Relaxed structures from a DFT study of NO adsorbed on Si-terminated IrSi(011) (axes b < a < c)

They can include metastable forms and reference structures, such as a clean host or a free molecule. Learned potentials proposed many of the starting structures, and made any amorphous part.

A slab (Ir48NOSi48), relaxed in rev-vdW-DF2 with the first 48 atoms held:
98
Lattice="13.176 0 0 -5.5698 11.9409 0 0 0 22.5" pbc="T T F"
Si 6.923 2.416 6
Si -0.296 2.818 6
Si 2.237 5.401 6
Si 8.194 5.803 6
Si -2.449 8.386 6
Si 3.507 8.788 6
Si 6.04 11.371 6
Si -1.179 11.774 6
Ir 0.398 0.6 6.788
Ir 4.62 2.107 6.788
Ir 8.888 3.585 6.788
Ir -0.066 5.092 6.788
Ir 4.201 6.571 6.788
Ir 8.423 8.078 6.788
Ir -0.485 9.556 6.788
Ir 3.737 11.063 6.788
Ir 6.696 0.194 7.05
Ir 10.963 1.672 7.05
Ir 2.009 3.179 7.05
Ir 6.277 4.657 7.05
Ir -2.677 6.164 7.05
Ir 1.59 7.643 7.05
Ir 5.812 9.15 7.05
Ir -3.096 10.628 7.05
Si 2.703 0.961 7.837
Si 8.66 1.364 7.837
Si 11.193 3.947 7.837
Si 3.973 4.349 7.837
Si 6.506 6.932 7.837
Si -0.713 7.334 7.837
Si 1.82 9.917 7.837
Si 7.777 10.319 7.837
Si 12.434 0.724 8.916
Si 5.215 1.126 8.916
Si 7.747 3.709 8.916
Si 0.528 4.111 8.916
Si 3.061 6.694 8.916
Si 9.018 7.096 8.916
Si -1.625 9.68 8.916
Si 4.331 10.082 8.916
Ir 10.131 0.415 9.704
Ir 1.222 1.894 9.704
Ir 5.444 3.401 9.704
Ir 9.712 4.879 9.704
Ir 0.758 6.386 9.704
Ir 5.025 7.864 9.704
Ir -3.929 9.371 9.704
Ir 0.339 10.849 9.704
Ir 7.518 1.512 9.905
Ir -1.378 2.976 9.907
Ir 2.831 4.482 9.907
Ir 7.109 5.951 9.903
Ir -1.851 7.469 9.912
Ir 6.633 10.452 9.901
Ir -2.264 11.925 9.908
Ir 2.45 8.986 9.989
Si 3.509 2.265 10.727
Si 9.5 2.653 10.73
Si -1.178 5.254 10.733
Si 4.813 5.62 10.727
Si 7.326 8.228 10.719
Si 0.131 8.614 10.738
Si 2.622 11.268 10.723
Si -4.562 11.602 10.724
Si 0.081 2.101 11.872
Si 6.11 2.433 11.871
Si 8.58 5.096 11.876
Si 1.426 5.441 11.885
Si 3.872 8 11.858
Si -3.264 8.425 11.878
Si -0.81 11.051 11.868
Si 5.208 11.411 11.858
Ir 10.936 1.805 12.542
Ir 5.944 9.171 12.516
Ir 6.852 0.204 12.553
Ir 2.139 3.22 12.569
Ir 6.267 4.786 12.553
Ir -2.548 6.21 12.578
Ir 1.558 7.765 12.595
Ir -3.121 10.769 12.563
Ir 4.173 1.293 12.774
Ir 8.334 2.853 12.779
Ir -0.521 4.279 12.777
Ir 3.665 5.804 12.795
Ir 7.979 7.274 12.786
Ir -1.041 8.809 12.777
Ir 3.294 10.15 12.827
Ir 7.445 11.792 12.77
Si 1.823 1.011 13.404
Si 4.397 3.568 13.412
Si 10.325 3.988 13.413
Si -0.304 6.558 13.415
Si 5.65 6.967 13.405
Si 8.181 9.56 13.4
Si 0.898 9.98 13.441
Si 9.024 0.685 13.478
N 3.815 10.501 14.639
O 3.85 11.755 15.011

A slab (Ir48NOSi48), relaxed in rev-vdW-DF2 with the first 48 atoms held:
98
Lattice="13.176 0 0 -5.5698 11.9409 0 0 0 22.5" pbc="T T F"
Si 6.923 2.416 6
Si -0.296 2.818 6
Si 2.237 5.401 6
Si 8.194 5.803 6
Si -2.449 8.386 6
Si 3.507 8.788 6
Si 6.04 11.371 6
Si -1.179 11.774 6
Ir 0.398 0.6 6.788
Ir 4.62 2.107 6.788
Ir 8.888 3.585 6.788
Ir -0.066 5.092 6.788
Ir 4.201 6.571 6.788
Ir 8.423 8.078 6.788
Ir -0.485 9.556 6.788
Ir 3.737 11.063 6.788
Ir 6.696 0.194 7.05
Ir 10.963 1.672 7.05
Ir 2.009 3.179 7.05
Ir 6.277 4.657 7.05
Ir -2.677 6.164 7.05
Ir 1.59 7.643 7.05
Ir 5.812 9.15 7.05
Ir -3.096 10.628 7.05
Si 2.703 0.961 7.837
Si 8.66 1.364 7.837
Si 11.193 3.947 7.837
Si 3.973 4.349 7.837
Si 6.506 6.932 7.837
Si -0.713 7.334 7.837
Si 1.82 9.917 7.837
Si 7.777 10.319 7.837
Si 12.434 0.724 8.916
Si 5.215 1.126 8.916
Si 7.747 3.709 8.916
Si 0.528 4.111 8.916
Si 3.061 6.694 8.916
Si 9.018 7.096 8.916
Si -1.625 9.68 8.916
Si 4.331 10.082 8.916
Ir 10.131 0.415 9.704
Ir 1.222 1.894 9.704
Ir 5.444 3.401 9.704
Ir 9.712 4.879 9.704
Ir 0.758 6.386 9.704
Ir 5.025 7.864 9.704
Ir -3.929 9.371 9.704
Ir 0.339 10.849 9.704
Ir 7.528 1.506 9.915
Ir -1.375 2.981 9.922
Ir 2.841 4.499 9.915
Ir 7.111 5.963 9.902
Ir -1.845 7.478 9.939
Ir 2.434 8.953 9.917
Ir 6.653 10.457 9.927
Ir -2.259 11.939 9.922
Si -1.172 5.264 10.749
Si 4.817 5.649 10.747
Si 0.154 8.627 10.749
Si 3.509 2.284 10.754
Si 9.531 2.641 10.759
Si 7.353 8.202 10.841
Si 2.64 11.236 10.759
Si -4.552 11.618 10.771
Si 8.617 5.164 11.811
Si 0.106 2.217 11.905
Si 6.15 2.532 11.874
Si 1.453 5.536 11.896
Si 3.967 8.162 11.896
Si -3.21 8.591 11.858
Si -0.741 11.165 11.891
Si 5.297 11.518 11.899
Ir 6.887 0.335 12.617
Ir 2.168 3.344 12.597
Ir 6.323 4.884 12.56
Ir -2.57 6.407 12.633
Ir 1.653 7.866 12.617
Ir 6.055 9.271 12.614
Ir -3.044 10.877 12.646
Ir 10.991 1.918 12.68
Ir 4.217 1.409 12.829
Ir 8.38 2.934 12.764
Ir -0.548 4.41 12.846
Ir 3.723 5.919 12.825
Ir -0.962 8.911 12.8
Ir 3.367 10.345 12.82
Ir 7.52 11.901 12.84
Ir 8.085 7.356 13.128
Si 9.127 0.699 13.432
Si 1.88 1.142 13.431
Si 4.435 3.689 13.425
Si -0.237 6.67 13.428
Si 5.725 7.052 13.441
Si 1.017 10.061 13.409
Si 8.258 9.699 13.49
Si 10.311 4.12 13.57
N 9.552 6.348 14.335
O 9.544 5.087 14.873

A slab (Ir48NOSi48), relaxed in rev-vdW-DF2 with the first 48 atoms held:
98
Lattice="13.176 0 0 -5.5698 11.9409 0 0 0 22.5" pbc="T T F"
Si 6.923 2.416 6
Si -0.296 2.818 6
Si 2.237 5.401 6
Si 8.194 5.803 6
Si -2.449 8.386 6
Si 3.507 8.788 6
Si 6.04 11.371 6
Si -1.179 11.774 6
Ir 0.398 0.6 6.788
Ir 4.62 2.107 6.788
Ir 8.888 3.585 6.788
Ir -0.066 5.092 6.788
Ir 4.201 6.571 6.788
Ir 8.423 8.078 6.788
Ir -0.485 9.556 6.788
Ir 3.737 11.063 6.788
Ir 6.696 0.194 7.05
Ir 10.963 1.672 7.05
Ir 2.009 3.179 7.05
Ir 6.277 4.657 7.05
Ir -2.677 6.164 7.05
Ir 1.59 7.643 7.05
Ir 5.812 9.15 7.05
Ir -3.096 10.628 7.05
Si 2.703 0.961 7.837
Si 8.66 1.364 7.837
Si 11.193 3.947 7.837
Si 3.973 4.349 7.837
Si 6.506 6.932 7.837
Si -0.713 7.334 7.837
Si 1.82 9.917 7.837
Si 7.777 10.319 7.837
Si 12.434 0.724 8.916
Si 5.215 1.126 8.916
Si 7.747 3.709 8.916
Si 0.528 4.111 8.916
Si 3.061 6.694 8.916
Si 9.018 7.096 8.916
Si -1.625 9.68 8.916
Si 4.331 10.082 8.916
Ir 10.131 0.415 9.704
Ir 1.222 1.894 9.704
Ir 5.444 3.401 9.704
Ir 9.712 4.879 9.704
Ir 0.758 6.386 9.704
Ir 5.025 7.864 9.704
Ir -3.929 9.371 9.704
Ir 0.339 10.849 9.704
Ir 7.523 1.534 9.855
Ir 11.788 2.969 9.931
Ir 2.835 4.489 9.906
Ir 7.113 5.955 9.914
Ir -1.846 7.475 9.918
Ir 6.637 10.461 9.901
Ir -2.268 11.924 9.916
Ir 2.44 8.948 9.968
Si 2.628 11.266 10.593
Si 3.506 2.272 10.715
Si -1.187 5.259 10.749
Si 4.827 5.61 10.743
Si 7.337 8.234 10.726
Si -4.567 11.605 10.743
Si 9.505 2.628 10.786
Si 0.098 8.628 10.79
Si 3.897 7.989 11.839
Si 0.033 2.118 11.901
Si 6.112 2.509 11.858
Si 8.594 5.105 11.892
Si 1.422 5.456 11.886
Si -3.2 8.459 11.904
Si -0.807 11.052 11.91
Si 5.202 11.452 11.891
Ir 6.814 0.259 12.302
Ir 2.128 3.242 12.55
Ir 5.947 9.201 12.504
Ir 6.284 4.822 12.613
Ir -2.53 6.247 12.613
Ir 1.555 7.78 12.554
Ir 3.254 10.154 12.567
Ir -3.106 10.798 12.598
Ir 10.9 1.776 12.69
Ir 4.169 1.329 12.763
Ir 8.328 2.853 12.828
Ir -0.521 4.309 12.8
Ir 3.669 5.829 12.803
Ir 7.997 7.301 12.794
Ir 7.449 11.809 12.799
Ir -0.96 8.898 12.914
Si 1.826 1.044 13.405
Si 4.393 3.592 13.412
Si 10.322 4.008 13.431
Si 5.662 7.007 13.415
Si 8.193 9.576 13.397
Si -0.287 6.598 13.454
Si 8.879 0.572 13.552
Si 1.047 10.108 13.601
N 3.27 10.934 14.505
O 1.972 10.503 15.021

A slab (Ir48NOSi48), relaxed in rev-vdW-DF2 with the first 48 atoms held:
98
Lattice="13.176 0 0 -5.5698 11.9409 0 0 0 22.5" pbc="T T F"
Si 6.923 2.416 6
Si -0.296 2.818 6
Si 2.237 5.401 6
Si 8.194 5.803 6
Si -2.449 8.386 6
Si 3.507 8.788 6
Si 6.04 11.371 6
Si -1.179 11.774 6
Ir 0.398 0.6 6.788
Ir 4.62 2.107 6.788
Ir 8.888 3.585 6.788
Ir -0.066 5.092 6.788
Ir 4.201 6.571 6.788
Ir 8.423 8.078 6.788
Ir -0.485 9.556 6.788
Ir 3.737 11.063 6.788
Ir 6.696 0.194 7.05
Ir 10.963 1.672 7.05
Ir 2.009 3.179 7.05
Ir 6.277 4.657 7.05
Ir -2.677 6.164 7.05
Ir 1.59 7.643 7.05
Ir 5.812 9.15 7.05
Ir -3.096 10.628 7.05
Si 2.703 0.961 7.837
Si 8.66 1.364 7.837
Si 11.193 3.947 7.837
Si 3.973 4.349 7.837
Si 6.506 6.932 7.837
Si -0.713 7.334 7.837
Si 1.82 9.917 7.837
Si 7.777 10.319 7.837
Si 12.434 0.724 8.916
Si 5.215 1.126 8.916
Si 7.747 3.709 8.916
Si 0.528 4.111 8.916
Si 3.061 6.694 8.916
Si 9.018 7.096 8.916
Si -1.625 9.68 8.916
Si 4.331 10.082 8.916
Ir 10.131 0.415 9.704
Ir 1.222 1.894 9.704
Ir 5.444 3.401 9.704
Ir 9.712 4.879 9.704
Ir 0.758 6.386 9.704
Ir 5.025 7.864 9.704
Ir -3.929 9.371 9.704
Ir 0.339 10.849 9.704
Ir 7.519 1.501 9.912
Ir -1.375 2.981 9.921
Ir 2.84 4.49 9.915
Ir 7.114 5.964 9.913
Ir -1.851 7.471 9.911
Ir 2.433 8.955 9.944
Ir 6.634 10.452 9.916
Ir -2.265 11.931 9.905
Si 3.514 2.269 10.739
Si 9.504 2.648 10.735
Si -1.173 5.261 10.744
Si 4.829 5.626 10.739
Si 0.122 8.633 10.743
Si -4.563 11.61 10.731
Si 7.315 8.241 10.759
Si 2.61 11.246 10.76
Si 3.971 8.081 11.827
Si -0.78 11.101 11.844
Si 0.099 2.14 11.885
Si 6.137 2.487 11.878
Si 8.594 5.12 11.886
Si 1.457 5.491 11.884
Si -3.244 8.455 11.876
Si 5.221 11.418 11.893
Ir 6.834 0.265 12.62
Ir 10.964 1.813 12.582
Ir 2.161 3.268 12.584
Ir 6.294 4.825 12.597
Ir -2.522 6.25 12.59
Ir 1.641 7.819 12.621
Ir 5.982 9.23 12.624
Ir -3.081 10.8 12.559
Ir 4.191 1.338 12.804
Ir 8.375 2.86 12.79
Ir -0.482 4.338 12.803
Ir 3.706 5.866 12.798
Ir 8.009 7.307 12.82
Ir -0.993 8.87 12.796
Ir 3.29 10.224 12.803
Ir 7.486 11.831 12.789
Si 9.076 0.596 13.44
Si 1.854 1.05 13.406
Si 4.412 3.618 13.416
Si 10.351 4.021 13.395
Si -0.292 6.633 13.424
Si 5.673 7.02 13.442
Si 8.229 9.598 13.422
Si 0.794 10.15 13.663
N 2.459 8.818 14.236
O 1.497 9.463 15.073

A slab (Ir48NOSi48), relaxed in rev-vdW-DF2 with the first 48 atoms held:
98
Lattice="13.176 0 0 -5.5698 11.9409 0 0 0 22.5" pbc="T T F"
Si 6.923 2.416 6
Si -0.296 2.818 6
Si 2.237 5.401 6
Si 8.194 5.803 6
Si -2.449 8.386 6
Si 3.507 8.788 6
Si 6.04 11.371 6
Si -1.179 11.774 6
Ir 0.398 0.6 6.788
Ir 4.62 2.107 6.788
Ir 8.888 3.585 6.788
Ir -0.066 5.092 6.788
Ir 4.201 6.571 6.788
Ir 8.423 8.078 6.788
Ir -0.485 9.556 6.788
Ir 3.737 11.063 6.788
Ir 6.696 0.194 7.05
Ir 10.963 1.672 7.05
Ir 2.009 3.179 7.05
Ir 6.277 4.657 7.05
Ir -2.677 6.164 7.05
Ir 1.59 7.643 7.05
Ir 5.812 9.15 7.05
Ir -3.096 10.628 7.05
Si 2.703 0.961 7.837
Si 8.66 1.364 7.837
Si 11.193 3.947 7.837
Si 3.973 4.349 7.837
Si 6.506 6.932 7.837
Si -0.713 7.334 7.837
Si 1.82 9.917 7.837
Si 7.777 10.319 7.837
Si 12.434 0.724 8.916
Si 5.215 1.126 8.916
Si 7.747 3.709 8.916
Si 0.528 4.111 8.916
Si 3.061 6.694 8.916
Si 9.018 7.096 8.916
Si -1.625 9.68 8.916
Si 4.331 10.082 8.916
Ir 10.131 0.415 9.704
Ir 1.222 1.894 9.704
Ir 5.444 3.401 9.704
Ir 9.712 4.879 9.704
Ir 0.758 6.386 9.704
Ir 5.025 7.864 9.704
Ir -3.929 9.371 9.704
Ir 0.339 10.849 9.704
Ir 7.523 1.51 9.906
Ir -1.378 2.98 9.918
Ir 2.836 4.488 9.916
Ir -1.848 7.474 9.91
Ir 2.429 8.948 9.912
Ir 6.638 10.461 9.909
Ir -2.26 11.935 9.914
Ir 7.108 5.953 9.984
Si 3.502 2.283 10.745
Si 4.824 5.623 10.744
Si 7.309 8.263 10.732
Si 0.131 8.623 10.741
Si 2.631 11.233 10.735
Si -4.554 11.611 10.749
Si 9.498 2.653 10.757
Si -1.171 5.26 10.754
Si 0.12 2.157 11.889
Si 6.127 2.552 11.866
Si 8.624 5.146 11.877
Si 1.473 5.484 11.886
Si 3.926 8.118 11.873
Si -3.222 8.482 11.886
Si -0.766 11.105 11.878
Si 5.261 11.478 11.88
Ir 6.856 0.313 12.562
Ir 10.988 1.863 12.599
Ir 2.16 3.273 12.627
Ir -2.508 6.276 12.601
Ir 1.628 7.824 12.57
Ir 5.961 9.269 12.59
Ir -3.068 10.822 12.599
Ir 4.21 1.36 12.772
Ir -0.477 4.346 12.819
Ir 6.38 4.808 12.833
Ir 3.733 5.848 12.802
Ir 7.992 7.334 12.772
Ir -0.98 8.867 12.81
Ir 3.318 10.315 12.799
Ir 7.498 11.85 12.811
Ir 8.408 2.892 12.855
Si 9.105 0.646 13.423
Si 1.874 1.065 13.428
Si 10.378 4.064 13.433
Si -0.251 6.63 13.417
Si 5.637 7.092 13.447
Si 8.225 9.606 13.403
Si 0.995 10.031 13.404
Si 4.342 3.623 13.564
N 6.465 4.137 14.646
O 5.338 3.594 15.073
